Relaxed surfaces of CuGeLiZnS4 (I-4)

Miller indices refer to the conventional cell with roughly a = 5.4 Å, c = 10.7 Å. A slab's termination, or an adsorbate's site, needn't be the most stable one. Unless it was free, the lattice is the bulk crystal's, which may come from another functional.

A (100) slab (4 Cu, 4 Ge, 4 Li, 16 S and 4 Zn atoms), relaxed in r2SCAN:
32
Lattice="5.3497 0 0 0 10.6445 0 0 0 24.8077" pbc="T T F"
S 1.593 1.373 7.004
S 3.58 9.072 6.974
Li 0.141 8.297 8
Ge 2.696 10.544 8.215
Zn 0.25 2.061 8.571
Cu 2.703 5.36 9.325
S 3.897 1.232 9.701
S 1.082 4.04 9.656
S 4.229 6.779 9.729
S 1.328 9.439 9.7
Cu 5.326 0.054 11.046
Li 2.62 2.719 11.027
Zn 2.665 8.092 10.971
Ge 5.349 5.39 11.124
S 1.396 6.644 12.34
S 4.048 4.088 12.381
S 3.977 9.41 12.426
S 1.279 1.322 12.468
Ge 2.676 0.068 13.684
Zn 0.009 2.77 13.837
Cu 2.698 5.377 13.762
Li 0.055 8.042 13.781
S 3.795 1.457 15.079
S 1.347 4.116 15.107
S 4.128 6.555 15.106
S 1.593 9.362 15.152
Cu 5.322 0.038 15.482
Zn 2.424 7.383 16.237
Ge 5.328 5.222 16.592
Li 2.534 2.975 16.808
S 4.444 3.75 17.834
S 1.082 6.696 17.803

A (100) slab with CO added as an adsorbate (1 C, 8 Cu, 8 Ge, 8 Li, 1 O, 32 S and 8 Zn atoms), relaxed in r2SCAN with the first 36 atoms held:
66
Lattice="-10.6995 0 0 -5.3497 -10.6445 0 0 0 24.8077" pbc="T T F"
S -7.119 -1.572 5.724
S -1.769 -1.572 5.724
S -14.457 -9.271 5.754
S -9.107 -9.271 5.754
Li -10.559 -2.347 6.75
Li -5.209 -2.347 6.75
Ge -8.003 -0.1 6.965
Ge -2.654 -0.1 6.965
Zn -10.449 -8.584 7.321
Zn -5.099 -8.584 7.321
Cu -13.346 -5.284 8.075
Cu -7.996 -5.284 8.075
S -9.618 -6.604 8.406
S -4.268 -6.604 8.406
S -12.153 -9.412 8.451
S -6.803 -9.412 8.451
S -11.82 -3.866 8.479
S -6.47 -3.866 8.479
S -9.372 -1.206 8.45
S -4.022 -1.206 8.45
Zn -8.034 -2.553 9.721
Zn -2.684 -2.553 9.721
Cu -10.723 -10.59 9.796
Cu -5.373 -10.59 9.796
Li -13.429 -7.925 9.777
Li -8.08 -7.925 9.777
Ge -10.701 -5.255 9.874
Ge -5.351 -5.255 9.874
S -12.001 -6.557 11.131
S -6.651 -6.557 11.131
S -9.304 -4 11.09
S -3.954 -4 11.09
S -14.77 -9.322 11.218
S -9.42 -9.322 11.218
S -6.723 -1.235 11.176
S -1.373 -1.235 11.176
Ge -13.344 -10.56 12.424
Ge -8.021 -10.551 12.442
Cu -8.023 -5.278 12.532
Cu -2.667 -5.281 12.502
Li -10.622 -2.568 12.502
Li -5.305 -2.598 12.486
Zn -10.64 -7.864 12.577
Zn -5.377 -7.902 12.611
S -12.119 -9.264 13.792
S -6.54 -4.091 13.821
S -11.988 -3.994 13.813
S -6.947 -9.175 13.858
S -9.361 -6.522 13.907
S -4.001 -6.547 13.854
S -9.101 -1.241 13.913
S -3.891 -1.206 13.851
Cu -5.405 -10.592 14.203
Zn -8.269 -3.231 14.882
Zn -3.032 -3.108 14.894
Cu -5.527 -0.13 14.932
Ge -10.826 -5.364 15.211
Ge -5.36 -5.425 15.332
Li -13.343 -7.755 15.361
S -6.323 -6.909 16.495
Li -8.594 -6.414 16.472
S -9.536 -4.045 16.48
S -4.244 -3.939 16.52
S -11.651 -6.764 16.59
C -5.891 -0.505 16.678
O -6.117 -0.683 17.773

A (100) slab with CO added as an adsorbate (1 C, 8 Cu, 8 Ge, 8 Li, 1 O, 32 S and 8 Zn atoms), relaxed in r2SCAN with the first 36 atoms held:
66
Lattice="-10.6995 0 0 -5.3497 -10.6445 0 0 0 24.8077" pbc="T T F"
S -7.119 -1.572 5.724
S -1.769 -1.572 5.724
S -14.457 -9.271 5.754
S -9.107 -9.271 5.754
Li -10.559 -2.347 6.75
Li -5.209 -2.347 6.75
Ge -8.003 -0.1 6.965
Ge -2.654 -0.1 6.965
Zn -10.449 -8.584 7.321
Zn -5.099 -8.584 7.321
Cu -13.346 -5.284 8.075
Cu -7.996 -5.284 8.075
S -9.618 -6.604 8.406
S -4.268 -6.604 8.406
S -12.153 -9.412 8.451
S -6.803 -9.412 8.451
S -11.82 -3.866 8.479
S -6.47 -3.866 8.479
S -9.372 -1.206 8.45
S -4.022 -1.206 8.45
Zn -8.034 -2.553 9.721
Zn -2.684 -2.553 9.721
Cu -10.723 -10.59 9.796
Cu -5.373 -10.59 9.796
Li -13.429 -7.925 9.777
Li -8.08 -7.925 9.777
Ge -10.701 -5.255 9.874
Ge -5.351 -5.255 9.874
S -12.001 -6.557 11.131
S -6.651 -6.557 11.131
S -9.304 -4 11.09
S -3.954 -4 11.09
S -14.77 -9.322 11.218
S -9.42 -9.322 11.218
S -6.723 -1.235 11.176
S -1.373 -1.235 11.176
Ge -13.338 -10.559 12.427
Ge -8.021 -10.555 12.438
Cu -8.024 -5.285 12.529
Cu -2.671 -5.282 12.503
Li -10.623 -2.57 12.503
Li -5.322 -2.608 12.482
Zn -10.644 -7.859 12.575
Zn -5.377 -7.9 12.612
S -12.124 -9.255 13.801
S -6.547 -4.097 13.824
S -11.995 -3.992 13.815
S -3.909 -1.214 13.823
S -6.952 -9.178 13.858
S -9.362 -6.524 13.911
S -4.002 -6.548 13.858
S -9.103 -1.241 13.909
Cu -5.406 -10.591 14.2
Zn -8.262 -3.217 14.891
Zn -3.038 -3.097 14.897
Cu -10.659 -10.516 14.963
Ge -10.826 -5.36 15.209
Ge -5.361 -5.424 15.335
Li -13.348 -7.749 15.375
S -6.321 -6.909 16.502
Li -8.578 -6.363 16.502
S -9.545 -4.03 16.479
S -4.249 -3.935 16.522
S -11.646 -6.759 16.594
C -10.601 -10.428 16.785
O -10.527 -10.355 17.911

A (100) slab (8 Cu, 8 Ge, 8 Li, 32 S and 8 Zn atoms), relaxed in r2SCAN with the first 36 atoms held:
64
Lattice="-10.6995 0 0 -5.3497 -10.6445 0 0 0 24.8077" pbc="T T F"
S -7.119 -1.572 5.724
S -1.769 -1.572 5.724
S -14.457 -9.271 5.754
S -9.107 -9.271 5.754
Li -10.559 -2.347 6.75
Li -5.209 -2.347 6.75
Ge -8.003 -0.1 6.965
Ge -2.654 -0.1 6.965
Zn -10.449 -8.584 7.321
Zn -5.099 -8.584 7.321
Cu -13.346 -5.284 8.075
Cu -7.996 -5.284 8.075
S -9.618 -6.604 8.406
S -4.268 -6.604 8.406
S -12.153 -9.412 8.451
S -6.803 -9.412 8.451
S -11.82 -3.866 8.479
S -6.47 -3.866 8.479
S -9.372 -1.206 8.45
S -4.022 -1.206 8.45
Zn -8.034 -2.553 9.721
Zn -2.684 -2.553 9.721
Cu -10.723 -10.59 9.796
Cu -5.373 -10.59 9.796
Li -13.429 -7.925 9.777
Li -8.08 -7.925 9.777
Ge -10.701 -5.255 9.874
Ge -5.351 -5.255 9.874
S -12.001 -6.557 11.131
S -6.651 -6.557 11.131
S -9.304 -4 11.09
S -3.954 -4 11.09
S -14.77 -9.322 11.218
S -9.42 -9.322 11.218
S -6.723 -1.235 11.176
S -1.373 -1.235 11.176
Ge -13.369 -10.569 12.427
Ge -7.987 -10.543 12.442
Cu -8.023 -5.281 12.529
Cu -2.671 -5.287 12.501
Li -10.63 -2.577 12.501
Li -5.283 -2.587 12.511
Zn -10.651 -7.857 12.583
Zn -5.367 -7.892 12.607
S -12.241 -9.176 13.813
S -6.544 -4.089 13.818
S -11.983 -4.01 13.821
S -6.935 -9.154 13.857
S -9.349 -6.536 13.904
S -4.002 -6.545 13.869
S -9.123 -1.26 13.903
S -3.765 -1.267 13.879
Cu -10.712 -10.577 14.233
Cu -5.405 -10.585 14.21
Zn -8.252 -3.217 14.905
Zn -3.002 -3.203 14.981
Ge -10.798 -5.365 15.209
Ge -5.388 -5.436 15.33
Li -13.434 -7.686 15.508
S -6.34 -6.942 16.477
Li -8.626 -6.46 16.517
S -9.523 -4.047 16.49
S -11.613 -6.757 16.602
S -4.273 -3.991 16.567

A (100) slab (8 Cu, 8 Ge, 8 Li, 32 S and 8 Zn atoms), relaxed in HSE06+D4 with the first 36 atoms held:
64
Lattice="-10.6995 0 0 -5.3497 -10.6445 0 0 0 24.8077" pbc="T T F"
S -7.119 -1.572 5.724
S -1.769 -1.572 5.724
S -14.457 -9.271 5.754
S -9.107 -9.271 5.754
Li -10.559 -2.347 6.75
Li -5.209 -2.347 6.75
Ge -8.003 -0.1 6.965
Ge -2.654 -0.1 6.965
Zn -10.449 -8.584 7.321
Zn -5.099 -8.584 7.321
Cu -13.346 -5.284 8.075
Cu -7.996 -5.284 8.075
S -9.618 -6.604 8.406
S -4.268 -6.604 8.406
S -12.153 -9.412 8.451
S -6.803 -9.412 8.451
S -11.82 -3.866 8.479
S -6.47 -3.866 8.479
S -9.372 -1.206 8.45
S -4.022 -1.206 8.45
Zn -8.034 -2.553 9.721
Zn -2.684 -2.553 9.721
Cu -10.723 -10.59 9.796
Cu -5.373 -10.59 9.796
Li -13.429 -7.925 9.777
Li -8.08 -7.925 9.777
Ge -10.701 -5.255 9.874
Ge -5.351 -5.255 9.874
S -12.001 -6.557 11.131
S -6.651 -6.557 11.131
S -9.304 -4 11.09
S -3.954 -4 11.09
S -14.77 -9.322 11.218
S -9.42 -9.322 11.218
S -6.723 -1.235 11.176
S -1.373 -1.235 11.176
Ge -13.369 -10.566 12.397
Ge -7.992 -10.545 12.411
Cu -8.016 -5.28 12.524
Cu -2.663 -5.282 12.499
Li -10.622 -2.57 12.458
Li -5.272 -2.579 12.468
Zn -10.658 -7.86 12.575
Zn -5.375 -7.897 12.597
S -12.27 -9.179 13.78
S -6.965 -9.16 13.82
S -4.004 -6.549 13.85
S -6.507 -4.068 13.775
S -11.946 -3.986 13.78
S -9.122 -1.263 13.837
S -3.769 -1.272 13.814
S -9.349 -6.541 13.892
Cu -10.726 -10.584 14.235
Cu -5.42 -10.594 14.202
Zn -8.229 -3.205 14.856
Zn -2.984 -3.196 14.935
Ge -10.794 -5.356 15.152
Ge -5.387 -5.423 15.269
Li -13.426 -7.675 15.45
S -6.377 -6.933 16.374
S -9.513 -4.057 16.431
S -11.632 -6.745 16.528
Li -8.633 -6.437 16.452
S -4.273 -3.992 16.511

A (100) slab with CO added as an adsorbate (1 C, 8 Cu, 8 Ge, 8 Li, 1 O, 32 S and 8 Zn atoms), relaxed in HSE06+D4 with the first 36 atoms held:
66
Lattice="-10.6995 0 0 -5.3497 -10.6445 0 0 0 24.8077" pbc="T T F"
S -7.119 -1.572 5.724
S -1.769 -1.572 5.724
S -14.457 -9.271 5.754
S -9.107 -9.271 5.754
Li -10.559 -2.347 6.75
Li -5.209 -2.347 6.75
Ge -8.003 -0.1 6.965
Ge -2.654 -0.1 6.965
Zn -10.449 -8.584 7.321
Zn -5.099 -8.584 7.321
Cu -13.346 -5.284 8.075
Cu -7.996 -5.284 8.075
S -9.618 -6.604 8.406
S -4.268 -6.604 8.406
S -12.153 -9.412 8.451
S -6.803 -9.412 8.451
S -11.82 -3.866 8.479
S -6.47 -3.866 8.479
S -9.372 -1.206 8.45
S -4.022 -1.206 8.45
Zn -8.034 -2.553 9.721
Zn -2.684 -2.553 9.721
Cu -10.723 -10.59 9.796
Cu -5.373 -10.59 9.796
Li -13.429 -7.925 9.777
Li -8.08 -7.925 9.777
Ge -10.701 -5.255 9.874
Ge -5.351 -5.255 9.874
S -12.001 -6.557 11.131
S -6.651 -6.557 11.131
S -9.304 -4 11.09
S -3.954 -4 11.09
S -14.77 -9.322 11.218
S -9.42 -9.322 11.218
S -6.723 -1.235 11.176
S -1.373 -1.235 11.176
Ge -13.347 -10.56 12.396
Ge -8.02 -10.551 12.413
Li -5.298 -2.589 12.438
Cu -8.014 -5.279 12.528
Cu -2.658 -5.277 12.497
Li -10.61 -2.557 12.452
Zn -10.645 -7.866 12.569
Zn -5.387 -7.905 12.601
S -12.152 -9.26 13.76
S -6.975 -9.178 13.826
S -4.006 -6.548 13.835
S -6.501 -4.066 13.776
S -11.946 -3.965 13.764
S -9.106 -1.251 13.845
S -3.892 -1.221 13.773
S -9.363 -6.526 13.898
Cu -5.422 -10.604 14.203
Zn -8.252 -3.229 14.828
Zn -3.01 -3.102 14.841
Cu -5.527 -0.134 14.872
Ge -10.827 -5.349 15.151
Li -13.337 -7.733 15.289
Ge -5.361 -5.411 15.272
S -6.355 -6.898 16.402
Li -8.59 -6.388 16.401
S -9.528 -4.054 16.424
S -11.692 -6.732 16.517
S -4.237 -3.942 16.462
C -5.91 -0.568 16.642
O -6.148 -0.779 17.718
